Relaxed structures from a DFT study of Nb on Ir's site at the intrinsic stacking fault on (111) in Ir (Fm-3m)

They can include metastable forms and reference structures, such as a clean host or a free molecule. Learned potentials proposed many of the starting structures, and made any amorphous part.

A guest at one site (Ir131Nb), relaxed in r2SCAN:
132
Lattice="8.1569 -4.7094 0 0 9.4187 0 0 0 24.4309" pbc="T T T"
Ir 5.437 -3.139 2.211
Ir 1.359 -0.784 2.214
Ir 4.081 -0.787 2.216
Ir 6.797 -0.785 2.211
Ir 0.001 1.569 2.214
Ir 2.718 1.569 2.214
Ir 5.438 1.57 2.211
Ir 1.359 3.928 2.216
Ir 4.079 3.925 2.211
Ir 6.794 3.923 2.216
Ir 0 6.278 2.211
Ir 2.719 6.278 2.211
Ir 6.799 -3.924 4.431
Ir 2.718 -1.568 4.431
Ir 5.437 -1.569 4.432
Ir 1.359 0.785 4.44
Ir 4.076 0.785 4.431
Ir 6.797 0.785 4.433
Ir 0.001 3.138 4.431
Ir 2.718 3.138 4.431
Ir 5.439 3.14 4.432
Ir 1.359 5.493 4.432
Ir 4.078 5.494 4.433
Ir 0.001 7.851 4.431
Ir 6.78 -2.345 6.629
Ir 4.096 2.365 6.629
Ir 1.359 7.044 6.629
Ir 0.002 0.001 6.664
Ir 2.717 0.001 6.664
Ir 5.435 0.003 6.659
Ir 8.156 -0.004 6.659
Ir 1.359 2.352 6.664
Ir 6.801 2.356 6.659
Ir 2.72 4.705 6.659
Ir 5.441 4.712 6.659
Ir 4.074 7.065 6.659
Ir 5.44 -3.137 8.87
Ir 1.359 -0.779 8.89
Ir 4.074 -0.783 8.877
Ir 6.796 -0.788 8.87
Ir 0.006 1.567 8.89
Ir 2.713 1.567 8.89
Ir 5.436 1.573 8.87
Ir 1.359 3.92 8.877
Ir 4.08 3.921 8.87
Ir 6.801 3.927 8.877
Ir 0.003 6.279 8.87
Ir 2.716 6.279 8.87
Ir 5.438 -1.57 11.086
Ir 8.155 -1.563 11.089
Nb 1.359 0.785 11.132
Ir 4.085 0.783 11.089
Ir 6.797 0.785 11.088
Ir 2.72 3.146 11.089
Ir 5.437 3.139 11.086
Ir 8.152 3.135 11.089
Ir 1.359 5.495 11.086
Ir 4.078 5.494 11.088
Ir 6.791 5.492 11.089
Ir 2.724 7.845 11.089
Ir 8.131 -3.125 13.321
Ir 4.077 -0.784 13.337
Ir 6.799 -0.781 13.335
Ir 2.745 1.585 13.321
Ir 5.441 1.566 13.335
Ir 8.152 1.569 13.335
Ir 1.359 3.923 13.337
Ir 4.077 3.929 13.335
Ir 6.799 3.925 13.337
Ir 2.723 6.278 13.335
Ir 5.435 6.276 13.335
Ir 1.359 8.604 13.321
Ir 1.359 0.785 15.54
Ir 2.724 -1.566 15.553
Ir 5.441 -1.572 15.551
Ir 4.078 0.778 15.553
Ir 6.797 0.785 15.551
Ir 0.006 3.143 15.553
Ir 2.713 3.143 15.553
Ir 5.435 3.138 15.551
Ir 8.151 3.143 15.553
Ir 1.359 5.498 15.551
Ir 4.078 5.494 15.551
Ir 6.798 5.488 15.553
Ir 4.08 -2.355 17.766
Ir 6.798 -2.355 17.765
Ir 0.001 0 17.76
Ir 2.718 0 17.76
Ir 5.439 -0.001 17.766
Ir 1.359 2.354 17.76
Ir 4.078 2.354 17.765
Ir 6.796 2.354 17.766
Ir 0 4.711 17.766
Ir 2.719 4.711 17.766
Ir 5.436 4.708 17.766
Ir 1.359 7.065 17.765
Ir 5.437 -3.139 19.987
Ir 1.359 -0.784 19.987
Ir 4.078 -0.785 19.987
Ir 6.796 -0.785 19.987
Ir 0.001 1.569 19.987
Ir 2.718 1.569 19.987
Ir 5.438 1.571 19.987
Ir 1.359 3.924 19.987
Ir 4.079 3.924 19.987
Ir 6.798 3.925 19.987
Ir 0 6.278 19.987
Ir 2.718 6.278 19.987
Ir 6.798 -3.924 22.206
Ir 2.719 -1.57 22.206
Ir 5.437 -1.57 22.207
Ir 1.359 0.785 22.204
Ir 4.078 0.785 22.206
Ir 6.797 0.785 22.206
Ir 0 3.139 22.206
Ir 2.719 3.139 22.206
Ir 5.438 3.14 22.207
Ir 1.359 5.494 22.207
Ir 4.078 5.494 22.206
Ir 0 7.849 22.206
Ir 4.078 -2.355 24.425
Ir 6.798 -2.355 24.425
Ir 0.001 0.001 24.425
Ir 2.717 0.001 24.425
Ir 5.438 0 24.425
Ir 1.359 2.353 24.425
Ir 4.078 2.355 24.425
Ir 6.797 2.355 24.425
Ir 0 4.709 24.425
Ir 2.719 4.709 24.425
Ir 5.438 4.709 24.425
Ir 1.359 7.064 24.425

A guest at one site (Ir131Nb), relaxed in r2SCAN:
132
Lattice="8.1569 -4.7094 0 0 9.4187 0 0 0 24.4309" pbc="T T T"
Ir 5.438 -3.14 2.213
Ir 1.36 -0.784 2.209
Ir 4.078 -0.784 2.209
Ir 6.797 -0.785 2.213
Ir 0 1.57 2.209
Ir 2.719 1.57 2.218
Ir 5.437 1.57 2.209
Ir 1.36 3.924 2.209
Ir 4.078 3.924 2.209
Ir 6.797 3.925 2.213
Ir 0 6.279 2.213
Ir 2.719 6.279 2.213
Ir 6.801 -3.922 4.434
Ir 5.434 -1.568 4.434
Ir 8.144 -1.562 4.408
Ir 1.361 0.786 4.435
Ir 4.076 0.786 4.435
Ir 6.794 0.787 4.434
Ir 2.719 3.137 4.435
Ir 5.451 3.147 4.408
Ir 1.359 5.49 4.434
Ir 4.079 5.49 4.434
Ir 2.719 7.834 4.408
Ir 0.004 7.85 4.434
Ir 6.796 -2.352 6.658
Ir 0.001 0.001 6.661
Ir 2.719 -0.001 6.656
Ir 5.437 0.001 6.661
Ir 8.154 0 6.658
Ir 1.359 2.355 6.656
Ir 4.079 2.355 6.656
Ir 6.799 2.357 6.658
Ir 2.719 4.708 6.661
Ir 5.441 4.71 6.658
Ir 1.361 7.061 6.658
Ir 4.077 7.061 6.658
Ir 5.438 -3.14 8.873
Ir 1.366 -0.777 8.875
Ir 4.072 -0.777 8.875
Ir 6.798 -0.785 8.873
Ir 0.01 1.572 8.875
Nb 2.719 1.57 8.911
Ir 5.428 1.572 8.875
Ir 1.363 3.915 8.875
Ir 4.075 3.915 8.875
Ir 6.797 3.924 8.873
Ir 0 6.279 8.873
Ir 2.719 6.28 8.873
Ir 2.719 -1.567 11.092
Ir 5.439 -1.573 11.086
Ir 1.338 0.773 11.095
Ir 4.1 0.773 11.095
Ir 6.801 0.786 11.086
Ir 0.003 3.138 11.092
Ir 5.435 3.138 11.092
Ir 8.156 3.136 11.086
Ir 2.719 3.164 11.095
Ir 1.357 5.497 11.086
Ir 4.081 5.497 11.086
Ir 6.794 5.495 11.086
Ir 5.438 -3.14 13.335
Ir 8.151 -3.135 13.342
Ir 4.077 -0.792 13.342
Ir 6.796 -0.784 13.337
Ir 2.719 1.57 13.326
Ir 5.444 1.574 13.342
Ir 1.353 3.927 13.342
Ir 4.085 3.927 13.342
Ir 6.799 3.925 13.337
Ir 0 6.279 13.335
Ir 2.719 6.277 13.337
Ir 1.36 8.627 13.342
Ir 6.799 -3.923 15.548
Ir 5.436 -1.569 15.548
Ir 1.362 0.786 15.546
Ir 4.076 0.786 15.546
Ir 6.796 0.786 15.548
Ir 2.719 3.137 15.546
Ir 1.359 5.492 15.548
Ir 4.079 5.492 15.548
Ir 0.002 7.85 15.548
Ir 8.156 -1.569 15.559
Ir 5.439 3.14 15.559
Ir 2.719 7.848 15.559
Ir 4.079 -2.355 17.764
Ir 6.797 -2.355 17.764
Ir 0 0 17.762
Ir 2.719 0.001 17.764
Ir 5.438 0 17.762
Ir 1.36 2.354 17.764
Ir 4.078 2.354 17.764
Ir 6.798 2.354 17.764
Ir 0 4.71 17.764
Ir 2.719 4.71 17.762
Ir 5.438 4.71 17.764
Ir 1.359 7.064 17.764
Ir 5.438 -3.14 19.985
Ir 1.36 -0.785 19.987
Ir 4.078 -0.785 19.987
Ir 6.797 -0.785 19.987
Ir 0 1.57 19.987
Ir 2.719 1.57 19.986
Ir 5.438 1.57 19.987
Ir 1.36 3.924 19.987
Ir 4.078 3.924 19.987
Ir 6.798 3.925 19.987
Ir 0 6.279 19.985
Ir 2.719 6.279 19.987
Ir 6.798 -3.924 22.206
Ir 2.719 -1.57 22.205
Ir 5.438 -1.57 22.206
Ir 1.36 0.785 22.203
Ir 4.078 0.785 22.203
Ir 6.797 0.785 22.206
Ir 0 3.14 22.205
Ir 2.719 3.139 22.203
Ir 5.438 3.14 22.205
Ir 1.359 5.494 22.206
Ir 4.078 5.494 22.206
Ir 0 7.849 22.206
Ir 4.078 -2.355 24.422
Ir 6.797 -2.354 24.422
Ir 2.719 0.001 24.424
Ir 5.439 -0.001 24.427
Ir 1.36 2.354 24.424
Ir 4.078 2.354 24.424
Ir 6.798 2.355 24.422
Ir -0.001 4.71 24.422
Ir 2.719 4.711 24.427
Ir 5.439 4.71 24.422
Ir 8.156 4.709 24.427
Ir 1.36 7.063 24.422

A guest at one site (Ir131Nb), relaxed in r2SCAN:
132
Lattice="8.1569 -4.7094 0 0 9.4187 0 0 0 24.4309" pbc="T T T"
Ir 5.423 -3.131 2.186
Ir 1.358 -0.784 2.213
Ir 4.075 -0.782 2.214
Ir 6.796 -0.789 2.214
Ir 0 1.568 2.213
Ir 2.734 1.578 2.186
Ir 5.442 1.571 2.214
Ir 1.361 3.92 2.214
Ir 4.081 3.928 2.214
Ir 6.799 3.925 2.213
Ir 0 6.262 2.186
Ir 2.715 6.28 2.214
Ir 6.797 -3.924 4.431
Ir 2.719 -1.57 4.435
Ir 5.435 -1.571 4.433
Ir 1.36 0.785 4.431
Ir 4.079 0.788 4.433
Ir 6.8 0.783 4.433
Ir 0 3.14 4.435
Ir 2.722 3.139 4.433
Ir 5.437 3.139 4.435
Ir 1.357 5.492 4.433
Ir 4.078 5.497 4.433
Ir 0 7.849 4.431
Ir 4.078 -2.354 6.659
Ir 6.799 -2.36 6.659
Nb 0 0 6.652
Ir 2.713 0.001 6.659
Ir 5.438 0 6.659
Ir 1.357 2.349 6.659
Ir 4.079 2.355 6.659
Ir 6.801 2.359 6.659
Ir 0 4.708 6.659
Ir 2.719 4.709 6.659
Ir 5.443 4.71 6.659
Ir 1.356 7.068 6.659
Ir 5.438 -3.14 8.872
Ir 1.355 -0.782 8.876
Ir 4.078 -0.787 8.876
Ir 6.799 -0.784 8.876
Ir 0 1.564 8.876
Ir 2.719 1.57 8.872
Ir 5.436 1.571 8.876
Ir 1.357 3.925 8.876
Ir 4.079 3.922 8.876
Ir 6.802 3.927 8.876
Ir 0 6.279 8.872
Ir 2.721 6.28 8.876
Ir 6.797 -3.924 11.09
Ir 2.733 -1.578 11.121
Ir 5.442 -1.57 11.088
Ir 1.36 0.785 11.09
Ir 4.076 0.781 11.088
Ir 6.796 0.789 11.088
Ir 2.715 3.139 11.088
Ir 5.424 3.131 11.121
Ir 0 3.156 11.121
Ir 1.361 5.498 11.088
Ir 4.081 5.491 11.088
Ir 0 7.848 11.09
Ir 5.436 -3.138 13.339
Ir 1.361 -0.786 13.334
Ir 4.079 -0.784 13.34
Ir 6.797 -0.785 13.34
Ir 0 1.571 13.334
Ir 2.721 1.571 13.339
Ir 5.438 1.569 13.34
Ir 1.36 3.924 13.34
Ir 4.078 3.925 13.34
Ir 6.796 3.924 13.334
Ir 0 6.277 13.339
Ir 2.719 6.279 13.34
Ir 6.799 -3.925 15.548
Ir 5.439 -1.57 15.55
Ir 1.358 0.784 15.548
Ir 4.078 0.784 15.55
Ir 6.797 0.786 15.55
Ir 2.718 3.139 15.55
Ir 1.36 5.495 15.55
Ir 4.079 5.494 15.55
Ir 0 7.851 15.548
Ir 2.719 -1.57 15.552
Ir 0 3.14 15.552
Ir 5.437 3.139 15.552
Ir 4.078 -2.354 17.764
Ir 6.797 -2.355 17.764
Ir 0 0 17.761
Ir 2.718 0 17.764
Ir 5.438 0 17.762
Ir 1.359 2.354 17.764
Ir 4.079 2.355 17.764
Ir 6.798 2.355 17.764
Ir 0 4.709 17.764
Ir 2.719 4.709 17.762
Ir 5.438 4.71 17.764
Ir 1.359 7.064 17.764
Ir 5.437 -3.139 19.985
Ir 1.359 -0.784 19.985
Ir 4.079 -0.785 19.986
Ir 6.797 -0.785 19.986
Ir 0 1.569 19.985
Ir 2.719 1.57 19.985
Ir 5.438 1.57 19.986
Ir 1.36 3.925 19.986
Ir 4.078 3.924 19.986
Ir 6.798 3.925 19.985
Ir 0 6.279 19.985
Ir 2.719 6.279 19.986
Ir 6.798 -3.925 22.204
Ir 2.72 -1.571 22.207
Ir 5.437 -1.569 22.202
Ir 1.358 0.784 22.204
Ir 4.079 0.786 22.202
Ir 6.798 0.784 22.202
Ir 0 3.141 22.207
Ir 2.72 3.14 22.202
Ir 5.436 3.139 22.207
Ir 1.359 5.493 22.202
Ir 4.077 5.495 22.202
Ir 0 7.85 22.204
Ir 4.077 -2.354 24.422
Ir 6.798 -2.355 24.419
Ir 0 0 24.428
Ir 2.718 0 24.419
Ir 5.438 0 24.423
Ir 1.359 2.354 24.419
Ir 4.08 2.355 24.422
Ir 6.797 2.355 24.419
Ir 0 4.708 24.422
Ir 2.719 4.709 24.423
Ir 5.438 4.709 24.419
Ir 1.359 7.065 24.419

A guest at one site (Ir131Nb), relaxed in r2SCAN:
132
Lattice="8.1569 -4.7094 0 0 9.4187 0 0 0 24.4309" pbc="T T T"
Ir 5.438 -3.14 2.215
Ir 1.363 -0.78 2.215
Ir 4.075 -0.78 2.215
Ir 6.798 -0.785 2.216
Ir 0.006 1.57 2.215
Nb 2.719 1.57 2.216
Ir 5.432 1.57 2.215
Ir 1.362 3.919 2.215
Ir 4.076 3.919 2.215
Ir 6.797 3.924 2.216
Ir 0 6.279 2.215
Ir 2.719 6.279 2.216
Ir 2.719 -1.57 4.434
Ir 5.441 -1.569 4.437
Ir 1.359 0.785 4.438
Ir 4.079 0.785 4.438
Ir 6.798 0.782 4.437
Ir 0 3.139 4.434
Ir 2.719 3.14 4.438
Ir 5.438 3.139 4.434
Ir 8.154 3.14 4.437
Ir 1.361 5.497 4.437
Ir 4.077 5.497 4.437
Ir 6.796 5.492 4.437
Ir 4.079 -2.35 6.66
Ir 6.801 -2.358 6.66
Ir 2.719 0.002 6.66
Ir 5.453 -0.009 6.688
Ir 1.361 2.354 6.66
Ir 4.077 2.354 6.66
Ir 6.794 2.352 6.66
Ir 0.004 4.708 6.66
Ir 2.719 4.727 6.688
Ir 5.434 4.708 6.66
Ir 8.142 4.701 6.688
Ir 1.359 7.069 6.66
Ir 5.438 -3.14 8.877
Ir 1.36 -0.785 8.881
Ir 4.078 -0.785 8.881
Ir 6.799 -0.786 8.878
Ir 0.001 1.57 8.881
Ir 2.719 1.57 8.871
Ir 5.437 1.57 8.881
Ir 1.359 3.924 8.881
Ir 4.078 3.924 8.881
Ir 6.796 3.923 8.878
Ir 0 6.279 8.877
Ir 2.719 6.281 8.878
Ir 5.439 -1.57 11.092
Ir 8.155 -1.569 11.087
Ir 1.361 0.786 11.089
Ir 4.077 0.786 11.089
Ir 6.798 0.784 11.092
Ir 2.719 3.138 11.089
Ir 5.439 3.14 11.087
Ir 8.156 3.14 11.092
Ir 1.36 5.495 11.092
Ir 4.078 5.495 11.092
Ir 6.797 5.493 11.092
Ir 2.719 7.847 11.087
Ir 5.438 -3.14 13.334
Ir 1.359 -0.785 13.334
Ir 4.079 -0.785 13.334
Ir 6.797 -0.784 13.336
Ir 0 1.569 13.334
Ir 2.719 1.57 13.331
Ir 5.438 1.569 13.334
Ir 1.36 3.925 13.334
Ir 4.078 3.925 13.334
Ir 6.798 3.925 13.336
Ir 0 6.279 13.334
Ir 2.719 6.278 13.336
Ir 6.797 -3.925 15.547
Ir 2.719 -1.57 15.546
Ir 5.438 -1.57 15.547
Ir 1.36 0.785 15.545
Ir 4.078 0.785 15.545
Ir 6.798 0.785 15.547
Ir 0 3.14 15.546
Ir 2.719 3.139 15.545
Ir 5.438 3.14 15.546
Ir 1.36 5.494 15.547
Ir 4.078 5.494 15.547
Ir 0 7.849 15.547
Ir 6.797 -2.353 17.758
Ir 2.719 0.001 17.759
Ir 5.439 -0.001 17.763
Ir 8.155 0 17.758
Ir 1.36 2.354 17.759
Ir 4.078 2.354 17.759
Ir 6.798 2.356 17.758
Ir 2.719 4.711 17.763
Ir 5.439 4.709 17.758
Ir 8.155 4.708 17.763
Ir 1.36 7.063 17.758
Ir 4.078 7.063 17.758
Ir 5.438 -3.14 19.983
Ir 1.359 -0.785 19.98
Ir 4.078 -0.785 19.98
Ir 6.796 -0.784 19.983
Ir 0 1.57 19.98
Ir 2.719 1.57 19.989
Ir 5.438 1.57 19.98
Ir 1.36 3.924 19.98
Ir 4.078 3.924 19.98
Ir 6.799 3.925 19.983
Ir 0 6.279 19.983
Ir 2.719 6.278 19.983
Ir 6.801 -3.922 22.205
Ir 5.434 -1.568 22.205
Ir 8.142 -1.561 22.177
Ir 1.362 0.786 22.205
Ir 4.076 0.786 22.205
Ir 6.794 0.788 22.205
Ir 2.719 3.137 22.205
Ir 5.453 3.148 22.177
Ir 1.359 5.49 22.205
Ir 4.079 5.49 22.205
Ir 2.719 7.832 22.177
Ir 0.004 7.851 22.205
Ir 6.797 -2.352 24.424
Ir 0 0 24.427
Ir 2.719 -0.001 24.423
Ir 5.438 0 24.427
Ir 8.155 -0.001 24.424
Ir 1.359 2.355 24.423
Ir 4.079 2.355 24.423
Ir 6.798 2.357 24.424
Ir 2.719 4.709 24.427
Ir 5.44 4.708 24.424
Ir 1.361 7.063 24.424
Ir 4.077 7.063 24.424

A guest at one site (Ir131Nb), relaxed in r2SCAN:
132
Lattice="8.1569 -4.7094 0 0 9.4187 0 0 0 24.4309" pbc="T T T"
Ir 5.438 -3.14 2.214
Ir 1.359 -0.785 2.218
Ir 4.079 -0.788 2.217
Ir 6.8 -0.783 2.217
Ir 0 1.57 2.218
Ir 2.719 1.57 2.214
Ir 5.435 1.571 2.217
Ir 1.357 3.926 2.217
Ir 4.078 3.922 2.217
Ir 6.797 3.924 2.218
Ir 0 6.279 2.214
Ir 2.722 6.28 2.217
Ir 6.799 -3.925 4.436
Ir 5.442 -1.571 4.436
Ir 1.358 0.784 4.436
Ir 4.075 0.782 4.436
Ir 6.796 0.789 4.436
Ir 2.715 3.138 4.436
Ir 1.36 5.499 4.436
Ir 4.082 5.491 4.436
Ir 0 7.851 4.436
Ir 2.734 -1.579 4.464
Ir 5.423 3.131 4.464
Ir 0 3.157 4.464
Ir 4.078 -2.355 6.662
Ir 6.798 -2.355 6.666
Ir 0 0 6.657
Ir 2.719 0 6.666
Ir 5.438 0 6.662
Ir 1.359 2.354 6.666
Ir 4.078 2.355 6.662
Ir 6.797 2.355 6.666
Ir 0 4.709 6.662
Ir 2.719 4.709 6.662
Ir 5.438 4.709 6.666
Ir 1.359 7.064 6.666
Ir 5.436 -3.139 8.873
Ir 1.359 -0.784 8.876
Ir 4.079 -0.786 8.878
Ir 6.798 -0.784 8.878
Ir 0 1.569 8.876
Ir 2.721 1.571 8.873
Ir 5.437 1.569 8.878
Ir 1.359 3.926 8.878
Ir 4.077 3.924 8.878
Ir 6.798 3.925 8.876
Ir 0 6.277 8.873
Ir 2.72 6.279 8.878
Ir 6.798 -3.925 11.089
Ir 2.718 -1.569 11.09
Ir 5.438 -1.57 11.088
Ir 1.359 0.784 11.089
Ir 4.078 0.785 11.088
Ir 6.797 0.785 11.088
Ir 0 3.139 11.09
Ir 2.719 3.139 11.088
Ir 5.439 3.14 11.09
Ir 1.359 5.494 11.088
Ir 4.079 5.494 11.088
Ir 0 7.85 11.089
Ir 5.439 -3.14 13.332
Ir 1.359 -0.784 13.333
Ir 4.078 -0.785 13.333
Ir 6.797 -0.785 13.333
Ir 0 1.569 13.333
Ir 2.718 1.569 13.332
Ir 5.438 1.57 13.333
Ir 1.359 3.924 13.333
Ir 4.079 3.925 13.333
Ir 6.798 3.925 13.333
Ir 0 6.28 13.332
Ir 2.719 6.279 13.333
Ir 6.798 -3.925 15.545
Ir 2.721 -1.571 15.548
Ir 5.437 -1.569 15.543
Ir 1.359 0.784 15.545
Ir 4.079 0.786 15.543
Ir 6.798 0.784 15.543
Ir 0 3.142 15.548
Ir 2.72 3.14 15.543
Ir 5.436 3.139 15.548
Ir 1.359 5.493 15.543
Ir 4.077 5.495 15.543
Ir 0 7.85 15.545
Ir 4.078 -2.355 17.759
Ir 6.797 -2.355 17.756
Ir 0 0 17.765
Ir 2.719 0 17.756
Ir 5.438 0 17.759
Ir 1.359 2.354 17.756
Ir 4.078 2.355 17.759
Ir 6.798 2.355 17.756
Ir 0 4.709 17.759
Ir 2.719 4.709 17.759
Ir 5.438 4.709 17.756
Ir 1.359 7.064 17.756
Ir 5.423 -3.131 19.957
Ir 1.358 -0.784 19.985
Ir 4.075 -0.782 19.986
Ir 6.796 -0.789 19.986
Ir 0 1.568 19.985
Ir 2.734 1.579 19.957
Ir 5.442 1.571 19.986
Ir 1.36 3.92 19.986
Ir 4.082 3.928 19.986
Ir 6.799 3.925 19.985
Ir 0 6.261 19.957
Ir 2.715 6.28 19.986
Ir 6.797 -3.924 22.203
Ir 2.719 -1.57 22.207
Ir 5.435 -1.571 22.204
Ir 1.359 0.785 22.203
Ir 4.079 0.788 22.204
Ir 6.8 0.783 22.204
Ir 0 3.14 22.207
Ir 2.722 3.138 22.204
Ir 5.438 3.14 22.207
Ir 1.357 5.493 22.204
Ir 4.078 5.497 22.204
Ir 0 7.849 22.203
Ir 4.078 -2.355 24.426
Ir 6.8 -2.36 24.426
Nb 0 0 24.426
Ir 2.713 0 24.426
Ir 5.438 0 24.426
Ir 1.357 2.35 24.426
Ir 4.078 2.355 24.426
Ir 6.8 2.36 24.426
Ir 0 4.709 24.426
Ir 2.719 4.709 24.426
Ir 5.444 4.709 24.426
Ir 1.357 7.069 24.426
